Relaxed crystal structures

Ca4SnO6 (R-3c), relaxed in r2SCAN+U:
{"group": "R-3c", "cell": {"a": 9.488, "c": 11.357}, "sites": [["Ca", "6a", 0, 0, 0.25], ["Ca", "18e", 0.3518, 0, 0.25], ["Sn", "6b", 0, 0, 0], ["O", "36f", 0.0335, 0.1914, 0.3936]]}

Ca4FeO5 (C2/m), relaxed in r2SCAN+U:
{"group": "I2/m", "cell": {"a": 7.351, "b": 4.745, "c": 7.474, "beta": 89.23}, "sites": [["Fe", "2a", 0, 0, 0], ["Ca", "4i", 0.4, 0, 0.2061], ["Ca", "4i", 0.797, 0, 0.4005], ["O", "4i", 0.2783, 0, 0.9091], ["O", "4i", 0.0976, 0, 0.2989], ["O", "2b", 0, 0.5, 0]]}

Ca4FeO5 (C2/m), relaxed in PBE+U:
{"group": "I2/m", "cell": {"a": 7.405, "b": 4.787, "c": 7.547, "beta": 89.14}, "sites": [["Fe", "2a", 0, 0, 0], ["Ca", "4i", 0.3993, 0, 0.2064], ["Ca", "4i", 0.797, 0, 0.4002], ["O", "4i", 0.2787, 0, 0.9088], ["O", "4i", 0.0983, 0, 0.3007], ["O", "2b", 0, 0.5, 0]]}

SrCa3FeO5 (P2/m), relaxed in r2SCAN+U:
{"group": "P2/m", "cell": {"a": 7.445, "b": 4.844, "c": 7.633, "beta": 88.51}, "sites": [["Fe", "1a", 0, 0, 0], ["Fe", "1h", 0.5, 0.5, 0.5], ["Sr", "2m", 0.4023, 0, 0.2026], ["Ca", "2n", 0.9008, 0.5, 0.7072], ["Ca", "2m", 0.7985, 0, 0.4033], ["Ca", "2n", 0.2918, 0.5, 0.8969], ["O", "2m", 0.261, 0, 0.9016], ["O", "2n", 0.772, 0.5, 0.4127], ["O", "2m", 0.0918, 0, 0.3065], ["O", "2n", 0.6005, 0.5, 0.8089], ["O", "1b", 0, 0.5, 0], ["O", "1g", 0.5, 0, 0.5]]}
